Relaxed structures: Fm-3m CeO2(111) on Pmn21 Cu2MgSiSe4(010)

4 cells of CeO2(111) on 1 of Cu2MgSiSe4(010), with [1-21] along [001]; the film is strained by +3.2% and −2.2% in the plane and −0.3% along its normal. The learned potential PET-MAD placed the film on the substrate, for up to three pairs of terminations. DFT then relaxed up to 6 Å on each side of the interface, with the rest of the substrate held and the rest of the film rigid, and the same atoms of each slab alone.

The strained slab of Fm-3m CeO2(111) alone (24 Ce and 48 O atoms), relaxed in r2SCAN+rVV10:
72
Lattice="6.4949 0 0 0 7.916 0 0 0 30.24" pbc="T T F"
O 3.485 0.007 6.588
O 0.237 1.986 6.588
O 3.485 3.965 6.588
O 0.237 5.944 6.588
Ce 1.389 0.007 7.347
Ce 4.637 1.986 7.347
Ce 1.389 3.965 7.347
Ce 4.637 5.944 7.347
O 5.705 0.007 8.128
O 2.458 1.986 8.128
O 5.705 3.965 8.128
O 2.458 5.944 8.128
O 1.427 0.007 9.645
O 4.674 1.986 9.645
O 1.427 3.965 9.645
O 4.674 5.944 9.645
Ce 5.759 0.007 10.441
Ce 2.512 1.986 10.441
Ce 5.759 3.965 10.441
Ce 2.512 5.944 10.441
O 3.598 0.008 11.219
O 0.351 1.986 11.219
O 3.598 3.966 11.219
O 0.351 5.945 11.219
O 5.811 0.007 12.78
O 2.563 1.986 12.78
O 5.811 3.965 12.78
O 2.563 5.944 12.78
Ce 3.639 0.007 13.559
Ce 0.392 1.986 13.559
Ce 3.639 3.965 13.559
Ce 0.392 5.944 13.559
O 1.468 0.007 14.337
O 4.715 1.986 14.337
O 1.468 3.965 14.337
O 4.715 5.944 14.337
O 3.646 0.007 15.902
O 0.398 1.986 15.902
O 3.646 3.965 15.902
O 0.398 5.944 15.902
Ce 1.474 0.007 16.681
Ce 4.722 1.986 16.681
Ce 1.474 3.965 16.681
Ce 4.722 5.944 16.681
O 5.798 0.007 17.46
O 2.55 1.986 17.46
O 5.798 3.965 17.46
O 2.55 5.944 17.46
O 1.52 0.006 19.018
O 4.768 1.985 19.018
O 1.52 3.964 19.018
O 4.768 5.943 19.018
Ce 5.853 0.009 19.789
Ce 2.605 1.989 19.789
Ce 5.853 3.968 19.789
Ce 2.605 5.947 19.789
O 3.691 0.007 20.578
O 0.444 1.986 20.578
O 3.691 3.965 20.578
O 0.444 5.944 20.578
O 5.912 0.006 22.088
O 2.664 1.985 22.088
O 5.912 3.964 22.088
O 2.664 5.943 22.088
Ce 3.719 0.008 22.884
Ce 0.472 1.987 22.884
Ce 3.719 3.966 22.884
Ce 0.472 5.945 22.884
O 1.64 0.006 23.634
O 4.887 1.985 23.634
O 1.64 3.964 23.634
O 4.887 5.943 23.634
